Relaxed structures from a DFT study of the Si vacancy at the Si core of the basal 30° Shockley partial in SiC (P63mc)

They can include metastable forms and reference structures, such as a clean host or a free molecule. Learned potentials proposed many of the starting structures, and made any amorphous part.

The defect in the dipole's cell (C448Si447, charge +2), relaxed in r2SCAN:
895
Lattice="19.1785 -20.1684 -0.681 18.2296 20.1684 0.7312 0 0 12.3107" pbc="T T T"
Si 11.869 0.265 0.047
Si 20.841 -2.182 0.133
C 15.404 -0.328 0.085
C 17.261 -17.957 0.194
Si 20.831 -17.331 0.199
C 20.908 -5.336 0.242
Si 19.112 -4.72 0.23
C 19.076 -2.82 0.155
C 24.468 -2.757 0.202
Si 15.495 -2.217 0.193
C 15.545 -15.435 0.286
C 20.882 -15.44 0.252
Si 19.11 -14.807 0.262
C 19.137 -12.911 0.293
C 24.498 -12.923 0.319
Si 15.582 -12.287 0.325
Si 20.922 -12.287 0.295
C 15.589 -10.403 0.326
C 20.93 -10.393 0.307
Si 17.366 -9.77 0.304
Si 22.712 -9.76 0.33
C 17.361 -7.875 0.287
C 22.707 -7.853 0.326
Si 15.58 -7.26 0.3
Si 20.919 -7.236 0.287
C 15.565 -5.373 0.272
Si 13.782 -4.755 0.311
Si 24.486 -4.696 0.291
C 13.747 -2.862 0.275
Si 10.249 -2.318 0.338
Si 26.257 -2.2 0.338
C 13.8 -12.907 0.361
C 10.25 -10.403 0.423
C 26.285 -10.399 0.392
Si 12.031 -9.779 0.374
C 12.03 -7.897 0.356
Si 10.25 -7.287 0.416
Si 26.286 -7.22 0.407
C 10.248 -5.416 0.421
C 26.285 -5.293 0.384
Si 28.069 -9.77 0.458
C 28.066 -7.852 0.488
Si 8.477 -4.786 0.495
C 8.486 -2.908 0.536
C 31.669 -5.349 0.607
Si 29.897 -4.703 0.56
C 29.935 -2.804 0.624
Si 8.664 0.248 0.594
C 3.216 -2.845 0.668
Si 4.995 -2.221 0.652
Si 31.754 -2.196 0.701
C 5.069 -0.327 0.751
C 31.86 -0.299 0.84
Si 3.32 0.313 0.78
Si 35.413 0.322 0.842
Si 30.132 0.349 0.922
C 3.42 2.204 0.877
Si 7.047 2.788 0.941
C 8.845 2.115 0.991
C 30.184 2.238 1.019
Si 33.734 2.846 0.963
C 7.087 4.687 0.999
Si 5.3 5.339 0.968
Si 7.109 7.86 1.046
Si 28.461 2.944 1.131
C 28.47 4.796 1.143
Si 10.694 5.297 1.125
Si 32.013 5.375 1.066
C 10.687 7.214 1.128
Si 26.692 5.386 1.213
C 26.696 7.266 1.213
Si 12.469 7.853 1.209
Si 28.478 7.894 1.163
C 12.461 9.756 1.22
Si 24.923 10.396 1.222
C 24.926 12.275 1.22
C 25.012 2.175 1.272
C 12.495 4.685 1.259
C 23.187 4.735 1.311
Si 16.072 5.352 1.326
Si 21.4 5.37 1.336
C 16.05 7.247 1.284
C 21.383 7.258 1.304
Si 17.823 7.879 1.303
Si 23.15 7.893 1.277
C 17.815 9.766 1.292
C 23.147 9.77 1.26
Si 14.245 10.39 1.264
Si 19.593 10.4 1.29
C 14.249 12.292 1.286
C 19.6 12.292 1.299
Si 12.471 12.921 1.256
Si 17.824 12.916 1.31
Si 23.156 12.908 1.268
C 17.848 14.806 1.343
C 23.171 14.79 1.301
Si 16.078 15.438 1.344
Si 21.407 15.431 1.338
C 14.342 2.19 1.42
C 19.71 2.219 1.417
Si 12.522 2.786 1.353
Si 17.914 2.841 1.421
Si 23.22 2.853 1.358
C 17.865 4.727 1.354
C 16.125 17.335 1.406
Si 17.918 17.964 1.421
C 23.379 -0.311 1.501
Si 19.829 0.329 1.519
Si 25.115 0.281 1.495
C 17.993 19.86 1.499
C 18.081 -0.317 1.563
Si 14.454 0.299 1.598
C 19.924 -17.958 1.723
Si 18.162 -17.328 1.742
C 16.404 -2.842 1.729
C 21.74 -2.819 1.698
Si 18.159 -2.206 1.682
Si 23.5 -2.194 1.707
C 12.667 -0.351 1.694
C 18.209 -15.438 1.795
Si 16.442 -14.804 1.824
Si 21.789 -14.814 1.801
C 21.815 -12.913 1.832
Si 18.249 -12.288 1.836
C 18.258 -10.398 1.842
Si 20.037 -9.764 1.842
C 14.693 -7.881 1.848
C 20.032 -7.864 1.827
Si 18.247 -7.249 1.818
C 18.231 -5.358 1.78
C 23.588 -5.322 1.827
Si 16.443 -4.737 1.792
Si 21.782 -4.717 1.782
Si 12.83 -2.234 1.807
C 16.466 -12.912 1.855
Si 12.918 -12.279 1.909
Si 23.603 -12.293 1.856
C 12.922 -10.403 1.904
C 23.607 -10.392 1.875
Si 14.699 -9.772 1.867
Si 25.391 -9.762 1.923
C 25.387 -7.844 1.933
Si 12.911 -7.267 1.883
Si 23.598 -7.23 1.869
C 12.895 -5.38 1.866
Si 11.113 -4.759 1.943
Si 27.201 -4.688 1.94
C 27.227 -2.745 1.89
Si 9.361 -9.779 1.97
C 9.36 -7.904 1.96
Si 7.587 -7.278 2.019
Si 28.968 -7.233 2.047
C 7.596 -5.403 2.044
C 11.069 -2.833 1.951
C 28.98 -5.322 2.069
Si 5.836 -4.75 2.105
Si 7.663 -2.259 2.118
Si 32.58 -4.724 2.17
C 5.874 -2.857 2.165
C 32.625 -2.824 2.239
Si 2.344 -2.208 2.219
Si 29.068 -2.17 2.171
C 7.824 -0.367 2.197
Si 34.428 -2.201 2.274
C 2.413 -0.313 2.296
Si 0.661 0.32 2.32
Si 6.022 0.287 2.279
C 34.506 -0.305 2.37
Si 32.752 0.331 2.409
Si 27.615 0.527 2.381
C 6.122 2.176 2.447
Si 4.34 2.821 2.433
C 29.252 -0.294 2.458
C 32.832 2.218 2.496
C 4.39 4.715 2.491
Si 9.778 2.727 2.621
Si 31.084 2.863 2.564
C 9.789 4.647 2.628
C 31.113 4.746 2.609
Si 7.997 5.309 2.563
C 8.005 7.224 2.59
C 27.61 2.343 2.699
Si 29.359 5.405 2.682
C 29.366 7.281 2.692
Si 9.79 7.848 2.658
C 9.784 9.757 2.686
Si 25.851 2.897 2.804
C 25.815 4.764 2.775
Si 13.391 5.33 2.8
Si 24.047 5.393 2.834
C 13.372 7.232 2.762
C 18.718 7.255 2.847
C 24.038 7.272 2.812
Si 15.15 7.867 2.811
Si 20.489 7.886 2.841
Si 25.811 7.894 2.763
C 15.14 9.76 2.809
C 20.483 9.769 2.826
C 25.813 9.766 2.75
Si 11.568 10.39 2.751
Si 16.922 10.396 2.829
Si 22.259 10.402 2.805
C 11.569 12.3 2.78
C 16.928 12.292 2.844
C 22.265 12.288 2.809
Si 15.15 12.915 2.835
Si 20.492 12.915 2.839
C 11.607 2.136 2.896
C 22.361 2.223 2.913
Si 15.237 2.825 2.947
Si 20.573 2.852 2.942
C 15.19 4.714 2.866
C 20.526 4.734 2.886
Si 18.74 5.364 2.885
C 15.174 14.809 2.868
C 20.513 14.801 2.871
Si 18.746 15.436 2.891
C 18.789 17.331 2.95
C 26.065 -0.282 3.038
Si 22.452 0.337 3.036
C 17.04 2.207 2.969
C 15.413 -0.333 3.127
C 20.714 -0.311 3.079
Si 17.157 0.313 3.08
C 19.057 -2.831 3.238
Si 20.816 -2.2 3.214
C 17.26 -17.956 3.271
Si 20.832 -17.332 3.274
C 20.883 -15.44 3.33
Si 19.109 -14.808 3.339
C 15.566 -5.374 3.346
C 20.899 -5.35 3.325
Si 19.105 -4.728 3.31
C 13.748 -2.866 3.331
C 24.452 -2.792 3.277
Si 15.496 -2.222 3.256
Si 26.24 -2.151 3.346
Si 11.793 0.255 3.295
C 15.544 -15.435 3.362
C 13.799 -12.906 3.438
C 19.137 -12.911 3.371
C 24.496 -12.921 3.397
Si 15.581 -12.287 3.4
Si 20.922 -12.288 3.372
C 15.589 -10.403 3.4
C 20.929 -10.393 3.384
Si 12.033 -9.776 3.45
Si 17.367 -9.77 3.381
Si 22.711 -9.762 3.408
C 12.031 -7.895 3.433
C 17.362 -7.876 3.362
C 22.706 -7.856 3.403
Si 15.581 -7.26 3.376
Si 20.917 -7.244 3.367
Si 13.783 -4.758 3.383
Si 24.479 -4.699 3.372
C 10.252 -10.396 3.5
C 26.285 -10.4 3.471
Si 28.069 -9.771 3.537
Si 10.251 -7.288 3.484
Si 26.285 -7.221 3.486
C 10.247 -5.418 3.491
C 26.282 -5.304 3.461
C 28.066 -7.855 3.566
Si 8.475 -4.791 3.584
Si 29.896 -4.705 3.645
C 8.474 -2.918 3.647
Si 10.229 -2.317 3.598
C 31.67 -5.35 3.686
C 3.216 -2.844 3.74
C 29.933 -2.802 3.718
Si 4.997 -2.221 3.721
Si 31.748 -2.189 3.789
C 5.078 -0.326 3.794
Si 3.324 0.313 3.837
Si 8.592 0.262 3.842
C 31.841 -0.294 3.941
Si 35.414 0.322 3.921
Si 30.091 0.356 4.02
C 3.422 2.203 3.951
Si 7.033 2.803 4.026
Si 33.733 2.847 4.04
Si 5.296 5.344 4.047
C 8.81 2.139 4.087
C 30.195 2.237 4.109
C 7.079 4.697 4.079
Si 32.012 5.375 4.143
Si 7.108 7.86 4.124
C 10.219 -0.506 4.159
Si 28.471 2.919 4.227
C 28.474 4.789 4.235
Si 10.696 5.297 4.199
C 10.688 7.213 4.205
Si 28.481 7.902 4.241
C 12.501 4.689 4.33
Si 26.706 5.409 4.3
C 26.702 7.283 4.295
Si 12.47 7.852 4.286
C 12.462 9.754 4.299
C 23.147 9.774 4.337
Si 14.246 10.39 4.342
Si 24.924 10.397 4.298
C 24.927 12.277 4.296
Si 12.472 12.921 4.334
Si 23.156 12.908 4.343
C 24.992 2.251 4.368
Si 12.535 2.796 4.425
Si 23.218 2.871 4.431
C 17.862 4.726 4.431
C 23.177 4.751 4.387
Si 16.07 5.35 4.404
Si 21.397 5.378 4.411
C 16.049 7.246 4.362
C 21.38 7.264 4.382
Si 17.822 7.879 4.38
Si 23.148 7.898 4.353
C 17.814 9.766 4.37
Si 19.592 10.401 4.368
C 14.25 12.292 4.364
C 19.6 12.292 4.377
Si 17.824 12.916 4.388
C 17.848 14.806 4.421
C 23.172 14.791 4.373
Si 16.078 15.438 4.423
Si 21.408 15.432 4.413
Si 25.089 0.368 4.514
C 14.359 2.191 4.492
C 19.706 2.216 4.495
Si 17.911 2.838 4.498
C 16.125 17.335 4.485
Si 17.918 17.964 4.5
C 18.049 -0.319 4.649
C 23.357 -0.295 4.578
Si 19.797 0.323 4.604
C 17.992 19.86 4.578
Si 14.542 0.298 4.66
C 19.926 -17.959 4.801
Si 18.162 -17.328 4.819
C 16.388 -2.841 4.81
C 21.734 -2.819 4.772
Si 18.144 -2.209 4.763
Si 23.498 -2.183 4.77
C 12.852 -0.367 4.75
C 18.209 -15.439 4.873
Si 16.441 -14.804 4.902
Si 21.785 -14.81 4.879
C 16.465 -12.911 4.932
C 21.813 -12.91 4.91
Si 18.248 -12.288 4.914
Si 23.603 -12.293 4.934
C 18.256 -10.399 4.92
Si 14.705 -9.776 4.945
Si 20.036 -9.766 4.921
C 14.705 -7.893 4.925
C 20.03 -7.867 4.908
Si 18.245 -7.251 4.897
Si 23.596 -7.233 4.948
C 12.929 -5.419 4.944
C 18.225 -5.361 4.86
C 23.582 -5.333 4.906
Si 16.436 -4.737 4.872
Si 21.782 -4.719 4.858
C 27.195 -2.736 4.943
Si 12.876 -2.261 4.881
Si 12.92 -12.274 4.987
C 12.925 -10.398 4.982
C 23.607 -10.392 4.954
Si 9.364 -9.773 5.049
Si 25.391 -9.76 5.002
C 9.363 -7.895 5.038
C 25.387 -7.842 5.014
Si 12.929 -7.286 4.96
Si 11.154 -4.838 5.017
Si 27.191 -4.667 5.011
C 11.17 -3.009 5.02
Si 7.586 -7.279 5.099
Si 28.965 -7.229 5.124
C 7.588 -5.408 5.125
C 28.971 -5.32 5.147
Si 5.827 -4.756 5.183
Si 32.58 -4.724 5.248
C 5.841 -2.87 5.244
Si 7.601 -2.252 5.2
Si 29.019 -2.148 5.248
C 32.627 -2.826 5.318
Si 2.351 -2.208 5.296
C 7.613 -0.358 5.297
Si 34.429 -2.201 5.352
C 2.431 -0.312 5.373
C 34.512 -0.305 5.447
Si 0.669 0.319 5.397
Si 5.926 0.303 5.37
C 29.134 -0.259 5.534
Si 32.761 0.332 5.48
C 6.097 2.189 5.527
Si 4.33 2.832 5.513
C 32.838 2.22 5.576
Si 31.093 2.866 5.64
C 4.384 4.723 5.569
Si 7.999 5.31 5.64
Si 9.797 2.74 5.688
C 9.794 4.654 5.705
C 31.118 4.75 5.687
C 8.005 7.224 5.668
Si 9.79 7.848 5.736
C 27.581 2.361 5.78
Si 29.367 5.422 5.753
C 13.371 7.23 5.842
C 29.37 7.293 5.769
Si 25.812 7.903 5.843
C 9.784 9.757 5.765
C 25.814 9.774 5.83
Si 11.567 10.391 5.829
C 10.245 -0.515 5.902
Si 25.835 2.938 5.871
C 15.188 4.714 5.946
C 25.814 4.796 5.859
Si 13.389 5.327 5.881
Si 24.044 5.408 5.907
C 18.717 7.257 5.925
C 24.037 7.284 5.889
Si 15.149 7.867 5.889
Si 20.487 7.889 5.918
C 15.14 9.76 5.887
C 20.483 9.771 5.904
Si 16.921 10.396 5.907
Si 22.259 10.404 5.882
C 11.567 12.302 5.858
C 16.928 12.292 5.922
C 22.266 12.291 5.886
Si 15.15 12.915 5.913
Si 20.493 12.916 5.916
C 15.174 14.809 5.947
C 20.515 14.803 5.949
C 11.638 2.154 5.955
C 22.356 2.231 5.99
Si 15.232 2.824 6.028
Si 20.57 2.855 6.017
C 20.524 4.738 5.962
Si 18.738 5.366 5.962
Si 18.747 15.437 5.969
C 18.793 17.332 6.028
C 25.928 -0.289 6.065
Si 22.443 0.34 6.094
C 17.037 2.207 6.051
C 15.404 -0.329 6.243
C 20.708 -0.31 6.16
Si 11.87 0.265 6.202
Si 17.151 0.314 6.184
Si 27.566 0.551 6.168
C 19.055 -2.831 6.315
C 24.426 -2.799 6.349
Si 15.495 -2.218 6.349
Si 20.814 -2.2 6.288
C 17.261 -17.956 6.35
Si 20.83 -17.331 6.354
C 15.544 -15.435 6.441
C 20.882 -15.44 6.407
Si 19.109 -14.807 6.417
C 19.136 -12.911 6.448
C 17.363 -7.876 6.444
Si 20.917 -7.243 6.446
C 15.565 -5.374 6.429
C 20.898 -5.349 6.405
Si 19.104 -4.728 6.388
Si 24.47 -4.698 6.446
C 13.747 -2.862 6.432
Si 26.195 -2.138 6.386
C 13.799 -12.905 6.517
C 24.498 -12.923 6.475
Si 15.581 -12.287 6.48
Si 20.922 -12.287 6.451
C 15.589 -10.403 6.481
C 20.929 -10.393 6.464
C 26.285 -10.399 6.549
Si 12.034 -9.775 6.529
Si 17.367 -9.77 6.46
Si 22.711 -9.761 6.486
C 12.032 -7.894 6.511
C 22.705 -7.856 6.483
Si 15.581 -7.26 6.456
C 26.279 -5.285 6.542
Si 13.782 -4.756 6.467
Si 10.25 -2.318 6.493
C 10.254 -10.396 6.579
Si 28.068 -9.768 6.615
C 28.064 -7.85 6.644
Si 10.251 -7.286 6.571
Si 26.285 -7.209 6.565
C 10.249 -5.415 6.576
Si 8.478 -4.786 6.651
Si 29.89 -4.695 6.716
C 8.486 -2.907 6.691
Si 8.665 0.248 6.749
C 31.665 -5.346 6.763
C 3.216 -2.844 6.824
C 29.922 -2.794 6.784
Si 4.995 -2.221 6.807
Si 31.744 -2.191 6.86
C 5.069 -0.327 6.906
Si 3.32 0.313 6.935
C 31.855 -0.295 7.006
Si 35.413 0.322 6.998
C 3.42 2.204 7.032
Si 30.123 0.353 7.081
C 8.845 2.115 7.146
Si 7.047 2.788 7.096
Si 33.735 2.847 7.119
Si 5.3 5.339 7.124
C 30.193 2.245 7.181
C 7.087 4.687 7.155
Si 32.013 5.376 7.222
Si 7.109 7.861 7.202
Si 28.482 2.982 7.285
C 28.482 4.828 7.309
Si 10.695 5.297 7.28
C 10.687 7.214 7.284
Si 28.483 7.902 7.322
C 24.983 2.268 7.435
C 12.496 4.685 7.415
Si 26.705 5.421 7.379
C 16.049 7.248 7.439
C 26.701 7.291 7.379
Si 12.469 7.854 7.365
Si 23.147 7.901 7.431
C 12.461 9.757 7.377
C 17.814 9.767 7.448
C 23.147 9.775 7.416
Si 14.245 10.391 7.42
Si 19.593 10.401 7.446
Si 24.924 10.398 7.378
C 14.248 12.294 7.442
C 24.927 12.277 7.376
Si 12.469 12.924 7.411
Si 23.156 12.908 7.423
Si 12.522 2.786 7.509
Si 23.209 2.891 7.5
C 17.862 4.728 7.509
C 23.174 4.762 7.461
Si 16.071 5.353 7.481
Si 21.392 5.383 7.487
C 21.378 7.268 7.459
Si 17.822 7.88 7.458
C 19.6 12.293 7.455
Si 17.824 12.916 7.466
C 17.848 14.806 7.498
C 23.171 14.79 7.456
Si 16.078 15.439 7.5
Si 21.407 15.431 7.494
Si 25.037 0.4 7.561
C 14.342 2.19 7.575
C 19.705 2.219 7.572
Si 17.911 2.842 7.576
C 16.125 17.335 7.563
Si 17.918 17.965 7.577
C 18.075 -0.319 7.734
C 23.342 -0.292 7.665
Si 19.815 0.33 7.684
C 17.993 19.86 7.655
Si 18.157 -2.208 7.844
Si 23.494 -2.183 7.842
C 12.668 -0.351 7.85
Si 14.455 0.299 7.755
C 19.924 -17.958 7.879
Si 18.162 -17.327 7.898
C 18.231 -5.359 7.942
Si 21.782 -4.714 7.936
C 16.403 -2.843 7.89
C 21.733 -2.815 7.851
C 18.209 -15.438 7.951
Si 16.443 -14.804 7.98
Si 21.789 -14.813 7.956
C 16.466 -12.912 8.01
C 21.815 -12.912 7.988
Si 18.249 -12.287 7.992
Si 23.603 -12.292 8.011
C 18.258 -10.398 7.998
C 23.607 -10.39 8.032
Si 14.7 -9.771 8.023
Si 20.037 -9.763 8
C 14.693 -7.88 8.004
C 20.032 -7.863 7.989
Si 12.911 -7.266 8.039
Si 18.247 -7.249 7.977
Si 23.596 -7.229 8.027
C 12.895 -5.38 8.023
C 23.582 -5.327 7.987
Si 16.443 -4.737 7.951
C 27.172 -2.648 8.034
Si 12.83 -2.234 7.963
Si 12.92 -12.276 8.067
C 12.923 -10.401 8.06
Si 9.362 -9.777 8.127
Si 25.392 -9.758 8.079
C 9.36 -7.903 8.116
C 25.387 -7.839 8.091
Si 11.113 -4.759 8.099
Si 27.178 -4.629 8.091
C 11.069 -2.833 8.107
Si 7.587 -7.277 8.175
Si 28.959 -7.218 8.199
C 7.596 -5.403 8.2
C 28.961 -5.299 8.222
Si 5.836 -4.75 8.261
Si 32.578 -4.722 8.325
C 5.874 -2.857 8.32
Si 7.663 -2.259 8.273
Si 29.032 -2.142 8.322
C 32.622 -2.823 8.395
Si 2.345 -2.208 8.374
Si 34.427 -2.2 8.429
C 7.824 -0.367 8.352
Si 6.022 0.287 8.435
C 2.413 -0.313 8.452
C 34.507 -0.305 8.527
Si 0.661 0.32 8.475
C 29.216 -0.272 8.633
Si 32.751 0.331 8.565
Si 27.568 0.585 8.556
C 6.122 2.176 8.602
Si 4.34 2.821 8.588
C 4.39 4.715 8.646
C 32.835 2.219 8.655
Si 31.089 2.864 8.722
Si 7.997 5.31 8.718
C 8.005 7.224 8.745
C 27.612 2.393 8.845
Si 9.778 2.727 8.776
C 9.789 4.647 8.783
C 31.117 4.747 8.769
Si 29.365 5.415 8.844
Si 9.789 7.85 8.813
C 9.783 9.759 8.842
Si 25.854 2.925 8.93
C 25.811 4.781 8.942
C 13.372 7.233 8.918
C 29.369 7.288 8.855
Si 25.812 7.901 8.925
C 25.812 9.771 8.91
Si 11.565 10.395 8.906
C 11.562 12.308 8.935
C 15.189 4.715 9.021
C 20.522 4.741 9.039
Si 13.391 5.331 8.956
Si 18.736 5.368 9.04
Si 24.044 5.403 8.983
C 18.717 7.258 9.003
C 24.037 7.279 8.968
Si 15.15 7.868 8.967
Si 20.488 7.888 8.997
C 15.14 9.761 8.964
C 20.483 9.77 8.983
Si 16.921 10.397 8.985
Si 22.258 10.403 8.961
C 16.927 12.293 9
C 22.265 12.289 8.965
Si 15.149 12.916 8.99
Si 20.492 12.916 8.994
C 15.172 14.81 9.024
C 20.513 14.801 9.027
Si 18.746 15.437 9.046
C 11.607 2.136 9.051
C 17.04 2.209 9.126
C 22.346 2.246 9.055
Si 15.236 2.826 9.103
Si 20.558 2.862 9.094
C 18.79 17.331 9.105
Si 17.155 0.315 9.244
Si 22.461 0.38 9.153
C 15.412 -0.332 9.287
C 20.739 -0.301 9.261
C 17.262 -17.956 9.428
Si 20.832 -17.332 9.43
C 19.07 -2.823 9.4
C 24.449 -2.782 9.416
Si 15.496 -2.221 9.415
Si 20.834 -2.19 9.373
C 25.904 -0.123 9.358
C 15.546 -15.434 9.518
C 20.883 -15.44 9.485
Si 19.11 -14.807 9.495
C 19.137 -12.911 9.526
Si 20.923 -12.287 9.528
C 20.93 -10.393 9.541
Si 17.367 -9.769 9.537
C 17.362 -7.875 9.52
Si 15.581 -7.26 9.533
Si 20.919 -7.235 9.528
C 15.565 -5.374 9.504
C 20.906 -5.333 9.49
Si 13.783 -4.758 9.54
Si 19.109 -4.721 9.469
Si 24.479 -4.686 9.52
C 13.748 -2.866 9.489
Si 26.185 -2.059 9.511
Si 11.792 0.255 9.451
C 13.801 -12.906 9.595
C 24.496 -12.92 9.552
Si 15.582 -12.287 9.556
C 15.589 -10.403 9.556
C 26.285 -10.398 9.626
Si 12.033 -9.777 9.606
Si 22.712 -9.76 9.565
C 12.031 -7.896 9.588
C 22.707 -7.852 9.563
Si 10.25 -7.288 9.64
Si 26.286 -7.208 9.639
C 10.247 -5.418 9.647
C 26.28 -5.279 9.616
C 10.251 -10.397 9.657
Si 28.068 -9.767 9.691
C 28.063 -7.847 9.72
Si 8.475 -4.791 9.739
C 31.664 -5.346 9.84
Si 29.89 -4.695 9.792
C 8.474 -2.918 9.802
Si 10.229 -2.317 9.753
C 3.216 -2.844 9.895
C 29.92 -2.795 9.863
Si 4.997 -2.221 9.876
Si 31.742 -2.187 9.94
C 5.078 -0.326 9.95
Si 3.325 0.313 9.992
Si 8.592 0.262 9.998
C 31.835 -0.293 10.096
Si 35.416 0.322 10.075
C 3.423 2.203 10.106
Si 30.083 0.359 10.166
C 8.81 2.139 10.242
Si 7.033 2.803 10.181
Si 33.736 2.848 10.196
C 7.079 4.697 10.234
Si 5.296 5.344 10.202
C 10.218 -0.506 10.314
C 24.904 0.578 10.277
C 30.192 2.237 10.266
Si 32.015 5.376 10.3
Si 7.108 7.861 10.279
C 24.951 2.079 10.432
Si 28.469 2.917 10.373
C 28.473 4.785 10.399
Si 10.696 5.298 10.354
C 10.687 7.214 10.36
Si 12.469 7.854 10.442
Si 28.481 7.901 10.401
C 12.501 4.689 10.486
C 23.183 4.739 10.536
Si 26.703 5.4 10.459
C 16.049 7.247 10.517
C 21.382 7.261 10.536
C 26.701 7.277 10.457
Si 17.822 7.88 10.536
Si 23.149 7.896 10.51
C 12.46 9.758 10.454
C 17.814 9.767 10.525
C 23.147 9.772 10.495
Si 14.245 10.392 10.498
Si 19.593 10.4 10.524
Si 24.923 10.398 10.456
C 14.247 12.294 10.52
C 19.6 12.292 10.533
C 24.927 12.278 10.453
Si 12.468 12.925 10.488
Si 17.824 12.916 10.543
Si 23.156 12.909 10.499
C 23.172 14.791 10.529
C 14.358 2.192 10.648
Si 12.534 2.797 10.58
Si 23.191 2.867 10.58
C 17.862 4.728 10.588
Si 16.07 5.351 10.559
Si 21.395 5.374 10.565
C 17.848 14.806 10.576
Si 16.078 15.439 10.578
Si 21.408 15.432 10.569
C 16.126 17.335 10.639
C 23.633 -0.16 10.71
C 19.707 2.222 10.653
Si 17.909 2.841 10.656
Si 17.919 17.964 10.655
C 17.994 19.86 10.734
C 18.061 -0.314 10.81
Si 14.539 0.299 10.817
Si 19.812 0.332 10.768
C 21.793 -2.761 10.93
Si 18.153 -2.203 10.921
Si 23.583 -2.123 10.91
C 12.85 -0.366 10.906
C 19.927 -17.959 10.956
Si 18.163 -17.328 10.975
C 18.21 -15.439 11.029
Si 21.786 -14.81 11.034
C 18.228 -5.356 11.017
Si 16.438 -4.734 11.028
Si 21.805 -4.69 11.015
C 16.394 -2.838 10.967
Si 12.875 -2.261 11.037
Si 16.443 -14.804 11.058
C 16.466 -12.911 11.088
C 21.814 -12.91 11.066
Si 12.92 -12.276 11.143
Si 18.249 -12.287 11.07
Si 23.603 -12.292 11.09
C 12.924 -10.401 11.138
C 18.257 -10.398 11.076
C 23.608 -10.391 11.11
Si 14.704 -9.777 11.1
Si 20.036 -9.764 11.076
C 14.704 -7.894 11.081
C 20.03 -7.864 11.064
Si 12.927 -7.287 11.116
Si 18.245 -7.248 11.054
Si 23.599 -7.226 11.104
C 12.928 -5.42 11.1
C 23.594 -5.317 11.064
C 27.178 -2.664 11.115
Si 9.361 -9.775 11.205
Si 25.392 -9.759 11.155
C 9.362 -7.896 11.194
C 25.388 -7.839 11.166
Si 11.153 -4.838 11.173
Si 27.181 -4.654 11.167
C 11.169 -3.009 11.176
Si 7.586 -7.279 11.254
Si 28.961 -7.223 11.277
C 7.588 -5.408 11.28
C 28.965 -5.304 11.3
Si 5.826 -4.756 11.339
Si 32.58 -4.724 11.4
C 5.841 -2.87 11.4
Si 7.6 -2.252 11.355
Si 29.032 -2.154 11.4
C 32.628 -2.827 11.468
Si 2.351 -2.208 11.452
Si 34.43 -2.201 11.505
C 7.613 -0.358 11.452
C 2.431 -0.312 11.528
Si 5.926 0.303 11.526
C 34.514 -0.306 11.6
Si 0.669 0.318 11.552
Si 32.764 0.332 11.63
C 29.126 -0.275 11.682
C 6.097 2.189 11.683
C 32.837 2.22 11.73
Si 4.33 2.832 11.668
C 4.384 4.723 11.725
Si 9.796 2.74 11.843
Si 31.092 2.865 11.794
C 31.118 4.748 11.844
Si 7.999 5.311 11.795
C 8.005 7.225 11.823
C 27.549 2.29 11.903
C 9.794 4.654 11.86
Si 29.366 5.413 11.911
C 29.371 7.285 11.927
Si 9.79 7.849 11.89
C 9.784 9.759 11.919
Si 25.808 2.844 12.007
C 25.795 4.723 11.992
Si 13.389 5.327 12.036
C 13.371 7.231 11.997
C 24.038 7.267 12.044
Si 15.149 7.867 12.045
Si 25.81 7.897 11.998
C 15.14 9.76 12.041
C 25.812 9.769 11.986
Si 11.566 10.394 11.984
Si 22.259 10.402 12.039
C 11.563 12.307 12.013
C 22.266 12.289 12.042
C 10.244 -0.515 12.057
C 11.637 2.155 12.111
C 22.361 2.247 12.147
C 15.188 4.714 12.102
C 20.527 4.738 12.118
Si 18.739 5.366 12.118
Si 24.042 5.387 12.063
C 18.719 7.257 12.08
Si 20.49 7.885 12.075
C 20.484 9.768 12.06
Si 16.921 10.396 12.062
C 16.928 12.292 12.077
Si 15.15 12.915 12.068
Si 20.493 12.916 12.072
C 15.174 14.808 12.101
C 20.515 14.802 12.104
Si 18.747 15.437 12.124
Si 22.526 0.38 12.242
C 17.037 2.209 12.207
Si 15.232 2.825 12.183
Si 20.567 2.858 12.177
C 18.793 17.332 12.183
C 20.772 -0.293 12.297
Si 17.151 0.316 12.337
Si 27.543 0.486 12.325
